Relaxed structures: Pnma CaSnO3(100) on F-43m GaP(110)

1 cell of CaSnO3(100) on 2 of GaP(110), with [001] along [001]; the film is strained by −1.4% and −2.5% in the plane and +1.5% along its normal. The learned potential PET-MAD placed the film on the substrate, for up to three pairs of terminations. DFT then relaxed up to 6 Å on each side of the interface, with the rest of the substrate held and the rest of the film rigid, and the same atoms of each slab alone.

The interface (14 Ca, 20 Ga, 42 O, 20 P and 14 Sn atoms), relaxed in r2SCAN+rVV10:
110
Lattice="0 5.4344 0 -7.6854 0 0 0 0 51.84" pbc="T T F"
P -3.849 1.202 6.677
P -0.006 1.202 6.677
Ga -5.77 2.338 7.278
Ga -1.927 2.338 7.278
Ga -3.843 0.001 8.727
Ga -0.001 0.001 8.727
P -5.766 4.078 8.813
P -1.924 4.078 8.813
P -3.843 1.336 10.704
P -0.001 1.336 10.704
Ga -5.763 2.704 10.741
Ga -1.92 2.704 10.741
Ga -3.843 0 12.64
Ga 0 0 12.64
P -5.764 4.076 12.64
P -1.921 4.076 12.64
P -3.843 1.359 14.562
P 0 1.359 14.562
Ga -5.764 2.717 14.562
Ga -1.921 2.717 14.562
Ga -3.843 0 16.483
Ga 0 0 16.483
P -5.764 4.076 16.483
P -1.921 4.076 16.483
P -3.843 1.359 18.404
P 0 1.359 18.404
Ga -5.764 2.717 18.404
Ga -1.921 2.717 18.404
P -1.921 4.091 20.305
Ga -7.669 5.431 20.324
Ga -3.858 5.431 20.324
P -5.764 4.055 20.353
P -7.685 1.373 22.238
P -3.842 1.372 22.238
Ga -1.921 2.727 22.209
Ga -5.763 2.742 22.332
Ga -3.744 5.342 24.049
Ga -0.095 5.342 24.049
P -1.92 3.875 24.209
P -5.763 4.075 24.307
O -3.683 0.884 25.75
O -0.147 0.885 25.751
Ca -5.757 2.002 26.381
Ca -1.915 2.113 26.788
O -1.913 4.351 27.085
Sn -3.826 4.858 27.132
Sn 0 4.858 27.131
O -5.756 5.377 27.384
O -7.295 3.018 27.872
O -4.217 3.018 27.871
O -3.509 0.408 28.84
O -0.317 0.408 28.84
O -1.913 2.75 29.506
Ca -5.756 4.92 29.663
Sn -3.813 2.183 29.771
Sn -0.013 2.183 29.771
O -5.756 1.697 30.062
Ca -1.913 4.953 30.197
O -7.287 3.825 30.963
O -4.226 3.825 30.964
O -3.415 1.129 31.536
O -0.41 1.13 31.535
Ca -5.755 2.275 32.353
O -1.913 4.319 32.455
Sn -7.678 4.908 32.693
Sn -3.836 4.909 32.694
O -5.758 0.065 32.932
Ca -1.914 2.108 33.033
O -7.261 3.25 33.848
O -4.255 3.253 33.85
O -3.419 0.535 34.42
O -0.414 0.536 34.418
Ca -5.757 4.824 35.236
O -1.915 2.783 35.339
Sn -7.679 2.192 35.576
Sn -3.836 2.191 35.577
O -5.756 1.6 35.813
Ca -1.912 4.994 35.917
O -7.257 3.846 36.734
O -4.256 3.847 36.734
O -3.415 1.129 37.302
O -0.41 1.13 37.301
Ca -5.755 2.275 38.119
O -1.913 4.319 38.221
Sn -7.678 4.908 38.459
Sn -3.836 4.909 38.46
O -5.758 0.065 38.698
Ca -1.914 2.108 38.799
O -7.261 3.25 39.614
O -4.255 3.253 39.616
O -3.414 0.556 40.177
O -0.419 0.559 40.173
Ca -5.757 4.849 40.935
O -1.916 2.774 41.171
Sn -7.663 2.193 41.359
Sn -3.854 2.192 41.36
O -5.758 1.598 41.634
Ca -1.915 5.026 41.689
O -7.295 3.942 42.354
O -4.224 3.94 42.359
O -3.453 1.172 43.136
O -0.383 1.169 43.129
Ca -5.755 2.298 44.087
O -1.914 4.653 44.133
Sn -7.579 4.859 44.125
Sn -3.935 4.861 44.129
O -5.759 0.153 44.597
Ca -1.917 2.371 44.581
O -7.528 3.21 45.171
O -3.988 3.216 45.18

The strained slab of Pnma CaSnO3(100) alone (14 Ca, 42 O and 14 Sn atoms), relaxed in r2SCAN+rVV10:
70
Lattice="0 5.4344 0 -7.6854 0 0 0 0 33.6" pbc="T T F"
O -3.681 1.202 7.211
O -0.139 1.201 7.208
Ca -5.754 2.052 7.775
O -1.911 4.277 7.788
Sn -3.736 4.988 8.249
Sn -0.087 4.988 8.248
O -5.754 5.178 8.215
Ca -1.909 2.121 8.284
O -7.288 3.246 9.243
O -4.223 3.247 9.245
O -3.455 0.466 10.022
O -0.371 0.468 10.019
O -1.912 2.812 10.736
Ca -5.754 4.813 10.678
Sn -3.816 2.218 11.014
Sn -0.007 2.218 11.014
O -5.754 1.638 11.202
Ca -1.911 4.999 11.443
O -7.251 3.854 12.196
O -4.258 3.852 12.198
O -3.413 1.157 12.758
O -0.408 1.158 12.757
Ca -5.753 2.303 13.575
O -1.912 4.346 13.677
Sn -7.676 4.936 13.915
Sn -3.834 4.937 13.916
O -5.756 0.093 14.154
Ca -1.913 2.136 14.255
O -7.26 3.278 15.07
O -4.253 3.281 15.072
O -3.417 0.563 15.642
O -0.412 0.564 15.64
Ca -5.755 4.852 16.458
O -1.914 2.811 16.561
Sn -7.677 2.22 16.798
Sn -3.834 2.219 16.799
O -5.754 1.628 17.035
Ca -1.911 5.022 17.139
O -7.255 3.873 17.956
O -4.254 3.875 17.956
O -3.413 1.157 18.524
O -0.408 1.158 18.523
Ca -5.753 2.303 19.341
O -1.912 4.346 19.443
Sn -7.676 4.936 19.681
Sn -3.834 4.937 19.682
O -5.756 0.093 19.92
Ca -1.913 2.136 20.021
O -7.26 3.278 20.836
O -4.253 3.281 20.838
O -3.413 0.584 21.399
O -0.417 0.586 21.395
Ca -5.755 4.877 22.157
O -1.915 2.802 22.393
Sn -7.661 2.221 22.581
Sn -3.852 2.22 22.582
O -5.756 1.626 22.856
Ca -1.913 5.053 22.911
O -7.293 3.97 23.576
O -4.222 3.968 23.581
O -3.451 1.2 24.358
O -0.381 1.197 24.351
Ca -5.753 2.325 25.309
Sn -7.578 4.887 25.347
O -1.912 4.681 25.355
Sn -3.933 4.889 25.351
O -5.757 0.181 25.819
Ca -1.915 2.398 25.803
O -7.526 3.238 26.393
O -3.986 3.244 26.402
